Relaxed surfaces of SnNaP (P63mc)

Miller indices refer to the conventional cell with roughly a = 3.9 Å, c = 11.7 Å. A slab's termination, or an adsorbate's site, needn't be the most stable one. Unless it was free, the lattice is the bulk crystal's, which may come from another functional.

A (0001) slab (2 Na, 2 P and 2 Sn atoms), relaxed in r2SCAN with the first 3 atoms held:
6
Lattice="3.9056 0 0 -1.9528 3.3824 0 0 0 23.8471" pbc="T T F"
P 1.953 1.127 9.32
Sn 0 0 10.628
Na 1.953 1.127 13.219
Na 0 2.255 7.563
P 0 2.255 14.912
Sn 0 0 16.248

A (10-10) slab (10 Na, 10 P and 10 Sn atoms), relaxed in r2SCAN:
30
Lattice="3.9056 0 0 0 11.6186 0 0 0 31.7318" pbc="T T F"
Sn 0 0.087 7.807
P 1.953 10.166 8.442
Na 1.953 3.015 8.644
Na 0 8.124 9.531
P 0 4.827 9.588
Sn 1.953 0.047 10.688
Sn 1.953 5.842 10.884
Na 0 2.829 11.812
P 0 10.335 11.794
Na 1.953 8.377 12.974
P 1.953 4.526 13.172
Sn 0 0.04 14.055
Sn 0 5.818 14.294
P 1.953 10.337 15.163
Na 1.953 2.624 15.357
Na 0 8.434 16.375
P 0 4.527 16.568
Sn 1.953 0.008 17.438
Sn 1.953 5.849 17.677
P 0 10.336 18.56
Na 0 2.568 18.758
P 1.953 4.526 19.938
Na 1.953 8.639 19.92
Sn 0 0.032 20.848
Sn 0 5.856 21.044
P 1.953 10.636 22.144
Na 1.953 2.314 22.201
Na 0 8.824 23.087
P 0 4.357 23.29
Sn 1.953 5.897 23.924

A (0001) slab (4 Na, 4 P and 4 Sn atoms), relaxed in r2SCAN with the first 4 atoms held:
12
Lattice="3.9056 0 0 0 6.7647 0 0 0 26.4386" pbc="T T F"
Na 1.953 1.127 13.219
Na 0 4.51 13.219
P 0 2.255 15.129
P 1.953 5.637 15.129
Na 1.953 5.603 7.858
P 1.953 1.114 9.427
P 0 4.515 9.487
Sn 1.953 3.336 10.718
Sn 0 0.031 10.762
Sn 1.953 3.405 16.387
Sn 0 6.732 16.466
Na 0 2.266 18.507

A (10-13) slab (10 Na, 10 P and 10 Sn atoms), relaxed in r2SCAN with the first 12 atoms held:
30
Lattice="3.9056 0 0 1.9528 15.4258 0 0 0 26.7199" pbc="T T F"
Sn 1.953 15.394 11.667
Na 1.953 2.662 12.523
P 1.953 12.925 12.505
P 3.906 4.842 12.93
Sn 1.953 6.568 12.941
Na 1.953 10.004 12.947
Sn 3.906 13.169 14.215
Na 3.906 0.437 15.07
P 3.906 10.7 15.053
P 1.953 2.617 15.477
Sn 3.906 4.344 15.488
Na 3.906 7.779 15.495
P 3.906 8.124 7.402
Na 1.953 5.546 7.474
Sn 1.953 9.806 7.468
P 3.906 3 7.801
Na 3.906 0.198 7.864
Sn 1.953 2.498 9.428
P 3.906 15.209 9.903
Sn 3.906 8.627 10.045
Na 3.906 4.824 10.167
P 1.953 6.93 10.361
Na 3.906 12.268 10.379
Sn 1.953 10.915 16.807
P 1.953 8.339 17.662
Na 1.953 5.311 17.847
P 3.906 0.274 17.977
Sn 1.953 1.9 18.044
Na 3.906 13.653 17.978
Sn 3.906 9.347 19.071

A (10-12) slab (10 Na, 10 P and 10 Sn atoms), relaxed in r2SCAN with the first 13 atoms held:
30
Lattice="3.9056 0 0 0 13.4445 0 0 0 29.4351" pbc="T T F"
P 0 2.804 11.624
Na 0 0.019 12.611
Sn 1.953 3.367 13.256
Sn 0 10.089 13.256
Na 0 6.174 13.586
P 1.953 8.392 13.572
P 1.953 1.102 14.547
Na 1.953 11.762 15.534
Sn 0 1.665 16.179
Sn 1.953 8.387 16.179
Na 1.953 4.472 16.509
P 0 6.69 16.495
P 0 12.845 17.47
Sn 0 11.591 7.035
P 1.953 9.978 7.543
Na 0 7.542 7.958
P 1.953 5.335 8.886
Na 1.953 2.576 9.494
Sn 1.953 11.333 9.927
Sn 0 5.29 10.582
P 0 9.783 10.676
Na 1.953 7.703 10.814
Na 0 10.062 18.096
Sn 0 6.661 19.081
Sn 1.953 13.297 19.166
Na 0 2.932 19.419
P 1.953 5.075 19.666
P 1.953 10.85 20.292
Sn 0 9.542 21.225
Na 1.953 6.983 21.688

A (0001) slab (6 Na, 6 P and 6 Sn atoms), relaxed in r2SCAN with the first 6 atoms held:
18
Lattice="6.7647 0 0 3.3824 5.8584 0 0 0 26.4386" pbc="T T F"
Na 4.51 0 13.219
Na 1.127 1.953 13.219
Na 4.51 3.906 13.219
P 2.255 0 15.129
P 5.637 1.953 15.129
P 2.255 3.906 15.129
Na 2.255 0 7.66
Na 2.255 3.906 7.66
P 4.519 0.016 9.224
P 7.874 1.953 9.224
P 4.519 3.889 9.224
Sn 3.376 1.953 10.543
Sn 6.768 3.911 10.543
Sn 3.385 5.853 10.543
Sn 3.356 1.953 16.445
Sn 6.778 3.929 16.445
Sn 3.396 5.835 16.445
Na 5.637 1.953 18.534
